Relaxed structures from a DFT study of Sb on Ga's site in GaN (P63mc)

They can include metastable forms and reference structures, such as a clean host or a free molecule. Learned potentials proposed many of the starting structures, and made any amorphous part.

A periodic cell (Ga149N150Sb, charge +1, net moment 1 μB), relaxed in HSEsol:
300
Lattice="15.8109 0 0 -7.9054 13.6926 0 0 0 15.4283" pbc="T T T"
Ga -0.004 1.813 0.006
Ga 3.165 1.813 0.006
Ga 6.326 1.824 0.001
Ga 9.486 1.826 0
Ga 12.646 1.824 0.001
Ga -1.587 4.562 0.011
Ga 4.747 4.562 0.011
Ga 7.907 4.563 0.001
Ga 11.065 4.563 0.001
Ga -3.175 7.306 0.006
Ga 6.336 7.306 0.006
Ga 9.486 7.304 0.002
Ga -4.747 10.043 0
Ga 1.58 10.047 0.011
Ga 7.907 10.043 0
Ga -1.591 10.051 0.006
Ga 4.752 10.051 0.006
Ga -6.325 12.777 0
Ga -3.164 12.779 0.002
Ga -0.001 12.782 0.001
Ga 3.162 12.782 0.001
Ga 6.325 12.779 0.002
Ga 1.58 4.512 0.058
Ga -0.046 7.329 0.058
Ga 3.207 7.329 0.058
N -0.002 1.825 1.941
N 3.162 1.825 1.941
N 6.324 1.826 1.938
N 9.486 1.826 1.938
N 12.648 1.826 1.938
N -1.581 4.565 1.945
N 4.741 4.565 1.945
N 7.905 4.564 1.938
N 11.067 4.564 1.938
N -3.164 7.302 1.941
N 6.325 7.302 1.941
N 9.486 7.303 1.938
N -4.744 10.041 1.938
N -1.582 10.042 1.941
N 1.58 10.04 1.945
N 4.743 10.042 1.941
N 7.905 10.041 1.938
N -6.325 12.78 1.938
N -3.163 12.78 1.938
N -0.001 12.78 1.938
N 3.162 12.78 1.938
N 6.324 12.78 1.938
N 1.58 4.554 1.972
N -0.01 7.308 1.972
N 3.17 7.308 1.972
Ga 1.58 0.91 2.574
Ga 4.745 0.911 2.573
Ga 7.906 0.913 2.571
Ga 11.066 0.913 2.571
Ga 14.226 0.911 2.573
Ga -0.009 3.643 2.59
Ga 3.17 3.643 2.59
Ga 6.328 3.649 2.573
Ga 12.644 3.649 2.573
Ga 9.486 3.65 2.571
Ga -1.593 6.387 2.59
Ga 1.58 6.39 2.585
Ga 4.754 6.387 2.59
Ga 7.908 6.389 2.573
Ga 11.064 6.389 2.573
Ga -3.166 9.13 2.574
Ga -0.004 9.14 2.59
Ga 3.164 9.14 2.59
Ga 6.326 9.13 2.574
Ga 9.486 9.129 2.571
Ga -4.744 11.867 2.571
Ga -1.582 11.871 2.573
Ga 1.58 11.872 2.573
Ga 4.743 11.871 2.573
Ga 7.905 11.867 2.571
N 1.58 0.912 4.51
N 4.744 0.912 4.51
N 7.905 0.913 4.509
N 11.066 0.913 4.509
N 14.228 0.912 4.51
N -0.003 3.649 4.522
N 3.164 3.649 4.522
N 6.326 3.65 4.509
N 9.486 3.651 4.509
N 12.646 3.65 4.509
N -1.585 6.389 4.522
N 1.58 6.39 4.521
N 4.745 6.389 4.522
N 7.906 6.389 4.51
N 11.066 6.389 4.51
N -3.164 9.129 4.51
N -0.001 9.131 4.522
N 3.162 9.131 4.522
N 6.325 9.129 4.51
N 9.486 9.128 4.509
N -4.744 11.867 4.509
N -1.582 11.868 4.51
N 1.58 11.87 4.509
N 4.742 11.868 4.51
N 7.905 11.867 4.509
Ga -0.002 1.819 5.143
Ga 3.162 1.819 5.143
Ga 6.325 1.825 5.142
Ga 9.486 1.826 5.141
Ga 12.646 1.825 5.142
Ga -1.588 4.561 5.144
Ga 1.58 4.562 5.147
Ga 4.749 4.561 5.144
Ga 7.907 4.564 5.142
Ga 11.065 4.564 5.141
Ga -3.169 7.305 5.143
Ga -0.003 7.304 5.147
Ga 3.164 7.304 5.147
Ga 6.33 7.305 5.143
Ga 9.486 7.304 5.141
Ga -4.746 10.042 5.141
Ga -1.587 10.045 5.143
Ga 1.58 10.049 5.144
Ga 4.748 10.045 5.143
Ga 7.906 10.042 5.141
Ga -6.325 12.778 5.141
Ga -3.164 12.78 5.141
Ga -0.001 12.782 5.142
Ga 3.162 12.782 5.142
Ga 6.324 12.78 5.141
N -0.001 1.82 7.08
N 3.162 1.82 7.08
N 6.324 1.825 7.081
N 9.486 1.826 7.08
N 12.647 1.825 7.081
N -1.587 4.561 7.08
N 1.58 4.562 7.091
N 4.748 4.561 7.08
N 7.906 4.564 7.081
N 11.066 4.564 7.081
N -3.168 7.305 7.08
N -0.003 7.304 7.091
N 3.163 7.304 7.091
N 6.329 7.305 7.08
N 9.486 7.304 7.08
N -4.745 10.042 7.08
N -1.587 10.045 7.08
N 1.58 10.048 7.08
N 4.747 10.045 7.08
N 7.906 10.042 7.08
N -6.325 12.779 7.08
N -3.164 12.779 7.08
N -0.001 12.781 7.081
N 3.162 12.781 7.081
N 6.324 12.779 7.08
Ga 1.58 0.909 7.711
Ga 4.745 0.91 7.71
Ga 7.906 0.913 7.711
Ga 11.066 0.913 7.711
Ga 14.226 0.91 7.71
Ga -0.01 3.643 7.699
Ga 3.171 3.643 7.699
Ga 6.329 3.648 7.712
Ga 12.642 3.648 7.712
Ga 9.486 3.65 7.711
Ga -1.594 6.386 7.698
Ga 1.58 6.39 7.703
Ga 4.754 6.386 7.699
Ga 7.908 6.389 7.71
Ga 11.063 6.389 7.71
Ga -3.166 9.131 7.711
Ga -0.003 9.141 7.698
Ga 3.164 9.141 7.699
Ga 6.327 9.131 7.711
Ga 9.486 9.129 7.711
Ga -4.744 11.867 7.711
Ga -1.583 11.871 7.71
Ga 1.58 11.873 7.712
Ga 4.743 11.871 7.71
Ga 7.905 11.867 7.711
N -0.013 3.643 9.641
N 3.174 3.643 9.641
N -1.596 6.384 9.641
N 4.756 6.384 9.641
N -0.002 9.144 9.641
N 3.163 9.144 9.641
N 1.58 0.912 9.652
N 4.745 0.911 9.65
N 7.906 0.913 9.651
N 11.066 0.913 9.651
N 14.226 0.911 9.65
N 6.327 3.65 9.653
N 12.645 3.65 9.653
N 9.486 3.65 9.651
N 1.58 6.39 9.67
N 7.908 6.388 9.65
N 11.064 6.388 9.65
N -3.164 9.129 9.652
N 6.324 9.129 9.652
N 9.486 9.128 9.651
N -4.744 11.867 9.651
N -1.582 11.87 9.65
N 1.58 11.871 9.653
N 4.743 11.87 9.65
N 7.905 11.867 9.651
Ga 1.58 4.531 10.211
Ga -0.03 7.32 10.211
Ga 3.19 7.32 10.211
Ga -0.004 1.815 10.278
Ga 3.165 1.815 10.278
Ga 6.326 1.823 10.282
Ga 9.486 1.826 10.282
Ga 12.646 1.823 10.282
Ga -1.589 4.56 10.276
Ga 4.75 4.56 10.276
Ga 7.908 4.564 10.282
Ga 11.064 4.564 10.282
Ga -3.174 7.305 10.278
Ga 6.335 7.305 10.278
Ga 9.486 7.304 10.281
Ga -4.747 10.043 10.282
Ga -1.59 10.05 10.278
Ga 1.58 10.05 10.276
Ga 4.75 10.05 10.278
Ga 7.907 10.043 10.282
Ga -6.325 12.777 10.282
Ga -3.164 12.779 10.281
Ga -0.002 12.783 10.282
Ga 3.162 12.783 10.282
Ga 6.325 12.779 10.281
N -0.007 1.806 12.22
N 3.167 1.806 12.22
N 6.324 1.824 12.223
N 9.486 1.826 12.222
N 12.648 1.824 12.223
N 1.58 4.456 12.174
N -1.582 4.564 12.223
N 4.743 4.564 12.223
N 7.906 4.565 12.223
N 11.065 4.565 12.223
N -3.183 7.308 12.22
N 6.344 7.308 12.22
N 9.486 7.306 12.22
N -0.095 7.357 12.173
N 3.256 7.357 12.174
N -4.747 10.043 12.222
N 1.58 10.041 12.223
N 7.907 10.043 12.222
N -1.596 10.056 12.22
N 4.757 10.056 12.22
N -6.325 12.777 12.222
N -3.166 12.778 12.22
N -0.002 12.781 12.223
N 3.163 12.781 12.223
N 6.326 12.778 12.22
Ga 1.58 0.902 12.857
Ga 4.751 0.901 12.857
Ga 7.907 0.914 12.855
Ga 11.064 0.914 12.855
Ga 14.221 0.901 12.857
Ga -0.042 3.601 12.866
Ga 3.203 3.601 12.866
Ga 6.335 3.645 12.856
Ga 9.486 3.649 12.855
Ga 12.636 3.645 12.856
Ga -1.646 6.38 12.866
Sb 1.58 6.39 12.863
Ga 4.807 6.379 12.866
Ga 7.919 6.389 12.857
Ga 11.052 6.389 12.857
Ga -3.173 9.134 12.857
Ga 6.333 9.134 12.857
Ga 9.486 9.13 12.855
Ga -0.024 9.19 12.866
Ga 3.185 9.189 12.866
Ga -4.745 11.866 12.855
Ga -1.588 11.88 12.857
Ga 1.58 11.88 12.856
Ga 4.749 11.88 12.857
Ga 7.906 11.866 12.855
N 1.58 0.913 14.796
N 4.744 0.912 14.795
N 7.905 0.913 14.794
N 11.066 0.913 14.794
N 14.227 0.912 14.795
N 0.001 3.651 14.798
N 3.16 3.651 14.798
N 6.321 3.653 14.795
N 9.486 3.651 14.794
N 12.65 3.653 14.795
N -1.582 6.392 14.798
N 4.743 6.392 14.798
N 7.906 6.389 14.795
N 11.065 6.389 14.795
N -3.163 9.128 14.795
N -0.002 9.128 14.798
N 3.163 9.128 14.798
N 6.323 9.128 14.796
N 9.486 9.128 14.794
N -4.743 11.867 14.794
N -1.581 11.869 14.795
N 1.58 11.865 14.795
N 4.742 11.869 14.795
N 7.904 11.867 14.794
N 1.58 6.39 14.943

A periodic cell (Ga149N150Sb), relaxed in HSEsol:
300
Lattice="15.8109 0 0 -7.9054 13.6926 0 0 0 15.4283" pbc="T T T"
Ga -0.003 1.824 0.002
Ga 3.163 1.824 0.002
Ga 9.486 1.826 -0.001
Ga -1.571 4.57 0.007
Ga 4.732 4.57 0.007
Ga -3.166 7.302 0.002
Ga 6.326 7.302 0.002
Ga 9.486 7.303 -0.001
Ga -4.744 10.041 0
Ga -1.583 10.044 0.002
Ga 1.58 10.029 0.007
Ga 4.743 10.044 0.002
Ga 7.905 10.041 0
Ga -6.325 12.78 0
Ga -3.163 12.78 -0.001
Ga 6.324 12.78 -0.001
Ga 1.58 4.515 0.124
Ga -0.044 7.328 0.124
Ga 3.205 7.328 0.124
N 1.58 6.39 0.192
N -0.012 1.807 1.938
N 3.173 1.807 1.938
N 6.326 1.824 1.936
N 9.486 1.826 1.937
N 12.646 1.824 1.936
N -1.581 4.564 1.946
N 4.742 4.564 1.946
N 7.907 4.563 1.936
N 11.064 4.563 1.936
N -3.185 7.302 1.938
N 6.346 7.302 1.938
N 9.486 7.304 1.935
N -4.746 10.042 1.937
N 1.58 10.041 1.946
N 7.907 10.042 1.937
N -1.592 10.061 1.938
N 4.753 10.061 1.938
N -6.325 12.778 1.937
N -3.164 12.779 1.935
N -0.001 12.783 1.936
N 3.162 12.783 1.936
N 6.325 12.779 1.935
N 1.58 4.445 2.052
N -0.104 7.363 2.052
N 3.265 7.363 2.052
Ga 1.58 6.39 2.377
Ga 1.58 0.912 2.568
Ga 4.748 0.905 2.571
Ga 7.906 0.914 2.57
Ga 11.065 0.914 2.57
Ga 14.223 0.905 2.571
Ga -0.022 3.62 2.614
Ga 3.183 3.62 2.614
Ga 6.327 3.65 2.568
Ga 9.486 3.65 2.57
Ga 12.645 3.65 2.568
Ga -1.62 6.388 2.614
Ga 4.781 6.388 2.614
Ga 7.914 6.389 2.571
Ga 11.057 6.389 2.571
Ga -3.164 9.129 2.568
Ga 6.324 9.129 2.568
Ga 9.486 9.129 2.569
Ga -0.018 9.163 2.614
Ga 3.178 9.163 2.614
Ga -4.744 11.867 2.569
Ga -1.586 11.876 2.571
Ga 1.58 11.87 2.568
Ga 4.746 11.876 2.571
Ga 7.905 11.867 2.569
N 1.58 6.39 4.447
N 1.58 0.91 4.508
N 4.746 0.909 4.51
N 7.906 0.914 4.509
N 11.066 0.914 4.509
N 14.225 0.909 4.51
N -0.019 3.638 4.542
N 3.18 3.638 4.542
N 6.332 3.646 4.507
N 12.639 3.646 4.507
N 9.486 3.65 4.509
N -1.603 6.381 4.542
N 4.764 6.381 4.542
N 7.91 6.389 4.51
N 11.062 6.389 4.51
N -3.165 9.13 4.508
N 6.326 9.13 4.508
N 9.486 9.128 4.508
N -0.003 9.151 4.542
N 3.164 9.151 4.542
N -4.744 11.867 4.508
N -1.583 11.872 4.51
N 1.58 11.877 4.507
N 4.744 11.872 4.51
N 7.904 11.867 4.508
Ga -0.002 1.815 5.147
Ga 3.163 1.815 5.147
Ga 6.325 1.824 5.141
Ga 9.486 1.826 5.141
Ga 12.646 1.824 5.141
Ga 1.58 4.58 5.098
Ga 7.907 4.564 5.141
Ga 11.064 4.564 5.141
Ga -3.173 7.307 5.147
Ga 0.013 7.295 5.098
Ga 3.148 7.295 5.098
Ga 6.334 7.307 5.147
Ga 9.486 7.303 5.142
Ga -4.745 10.042 5.139
Ga -1.591 10.048 5.147
Ga 4.751 10.048 5.147
Ga 7.906 10.042 5.139
Ga -6.325 12.778 5.139
Ga -3.163 12.78 5.142
Ga -0.001 12.782 5.141
Ga 3.162 12.782 5.141
Ga 6.324 12.78 5.142
Ga -1.595 4.557 5.15
Ga 4.756 4.557 5.15
Ga 1.58 10.057 5.15
N -0.001 1.813 7.083
N 3.162 1.813 7.083
N 6.325 1.824 7.081
N 9.486 1.826 7.081
N 12.647 1.824 7.081
N -1.593 4.558 7.082
N 1.58 4.559 7.058
N 4.754 4.558 7.082
N 7.907 4.564 7.081
N 11.065 4.564 7.081
N -3.174 7.309 7.083
N -0.005 7.305 7.058
N 3.166 7.305 7.058
N 6.335 7.309 7.083
N 9.486 7.304 7.082
N -4.747 10.043 7.08
N -1.593 10.048 7.083
N 4.753 10.048 7.083
N 7.907 10.043 7.08
N 1.58 10.054 7.082
N -6.325 12.777 7.08
N -3.164 12.779 7.082
N -0.001 12.782 7.081
N 3.162 12.782 7.081
N 6.324 12.779 7.082
Ga 1.58 0.907 7.713
Ga 4.745 0.911 7.713
Ga 7.905 0.913 7.712
Ga 11.066 0.913 7.712
Ga 14.226 0.911 7.713
Ga -0.005 3.646 7.681
Ga 3.166 3.646 7.681
Ga 6.329 3.648 7.715
Ga 12.642 3.648 7.715
Ga 9.486 3.651 7.712
Ga -1.589 6.389 7.681
Ga 1.58 6.39 7.661
Ga 4.75 6.389 7.681
Ga 7.908 6.389 7.713
Ga 11.064 6.389 7.713
Ga -3.168 9.131 7.713
Ga -0.003 9.135 7.681
Ga 3.164 9.135 7.681
Ga 6.329 9.131 7.713
Ga 9.486 9.129 7.711
Ga -4.745 11.867 7.711
Ga -1.583 11.87 7.713
Ga 1.58 11.873 7.715
Ga 4.743 11.87 7.713
Ga 7.905 11.867 7.711
N -0.014 3.642 9.621
N 3.175 3.642 9.621
N -1.597 6.383 9.621
N 1.58 6.39 9.612
N 4.757 6.383 9.621
N -0.002 9.145 9.621
N 3.163 9.145 9.621
N 1.58 0.911 9.652
N 4.745 0.911 9.653
N 7.905 0.913 9.653
N 11.066 0.913 9.653
N 14.226 0.911 9.653
N 6.328 3.649 9.654
N 12.644 3.649 9.654
N 9.486 3.651 9.653
N 7.908 6.388 9.653
N 11.064 6.388 9.653
N -3.164 9.129 9.652
N 6.325 9.129 9.652
N 9.486 9.129 9.652
N -4.744 11.867 9.652
N -1.582 11.87 9.653
N 1.58 11.872 9.654
N 4.743 11.87 9.653
N 7.905 11.867 9.652
Ga 1.58 4.545 10.184
Ga -0.017 7.312 10.183
Ga 3.178 7.312 10.184
Ga -0.002 1.823 10.274
Ga 3.163 1.823 10.274
Ga 6.325 1.825 10.284
Ga 9.486 1.826 10.284
Ga 12.647 1.825 10.284
Ga -1.583 4.564 10.266
Ga 4.743 4.564 10.266
Ga 7.906 4.564 10.284
Ga 11.065 4.564 10.284
Ga -3.166 7.303 10.274
Ga 6.326 7.303 10.274
Ga 9.486 7.304 10.283
Ga -4.745 10.042 10.284
Ga -1.583 10.044 10.274
Ga 1.58 10.042 10.266
Ga 4.744 10.044 10.274
Ga 7.906 10.042 10.284
Ga -6.325 12.778 10.284
Ga -3.164 12.779 10.283
Ga -0.001 12.782 10.284
Ga 3.162 12.782 10.284
Ga 6.324 12.779 10.283
N 1.58 4.499 12.112
N -0.057 7.336 12.112
N 3.218 7.335 12.112
N -0.002 1.818 12.217
N 3.163 1.818 12.217
N 6.323 1.826 12.224
N 9.486 1.826 12.223
N 12.648 1.826 12.224
N -1.576 4.568 12.215
N 4.737 4.568 12.215
N 7.904 4.564 12.224
N 11.068 4.564 12.224
N -3.171 7.305 12.217
N 6.331 7.305 12.217
N 9.486 7.305 12.222
N -4.745 10.042 12.223
N -1.588 10.047 12.217
N 1.58 10.035 12.215
N 4.749 10.047 12.217
N 7.906 10.042 12.223
N -6.325 12.778 12.223
N -3.164 12.779 12.222
N 0 12.779 12.224
N 3.161 12.779 12.224
N 6.325 12.779 12.222
Ga 1.58 0.908 12.855
Ga 4.746 0.908 12.854
Ga 7.906 0.913 12.856
Ga 11.066 0.913 12.856
Ga 14.226 0.909 12.854
Ga -0.014 3.628 12.852
Ga 3.175 3.628 12.852
Ga 6.324 3.651 12.855
Ga 9.486 3.65 12.856
Ga 12.648 3.651 12.855
Ga -1.609 6.39 12.852
Ga 4.77 6.39 12.852
Ga 7.91 6.39 12.854
Ga 11.062 6.39 12.854
Ga -3.167 9.131 12.855
Ga 6.328 9.131 12.855
Ga 9.486 9.129 12.856
Ga -0.014 9.152 12.852
Ga 3.175 9.152 12.852
Ga -4.745 11.867 12.856
Ga -1.584 11.872 12.854
Ga 1.58 11.867 12.855
Ga 4.745 11.872 12.854
Ga 7.905 11.867 12.856
Sb 1.58 6.39 12.953
N 1.58 0.914 14.794
N 4.743 0.913 14.791
N 7.905 0.913 14.794
N 11.067 0.913 14.794
N 14.229 0.913 14.791
N 0.012 3.657 14.79
N 3.149 3.657 14.79
N 6.316 3.656 14.794
N 9.486 3.651 14.794
N 12.656 3.656 14.794
N -1.571 6.398 14.79
N 4.732 6.398 14.79
N 7.905 6.389 14.791
N 11.067 6.389 14.791
N -3.162 9.128 14.794
N -0.002 9.115 14.79
N 3.163 9.115 14.79
N 6.323 9.128 14.794
N 9.486 9.128 14.794
N -4.744 11.867 14.794
N -1.581 11.867 14.791
N 1.58 11.858 14.794
N 4.742 11.867 14.791
N 7.905 11.867 14.794
Ga 6.323 1.827 15.427
Ga 12.649 1.827 15.427
Ga 7.903 4.564 15.427
Ga 11.069 4.564 15.427
Ga 0 12.779 15.427
Ga 3.16 12.779 15.427
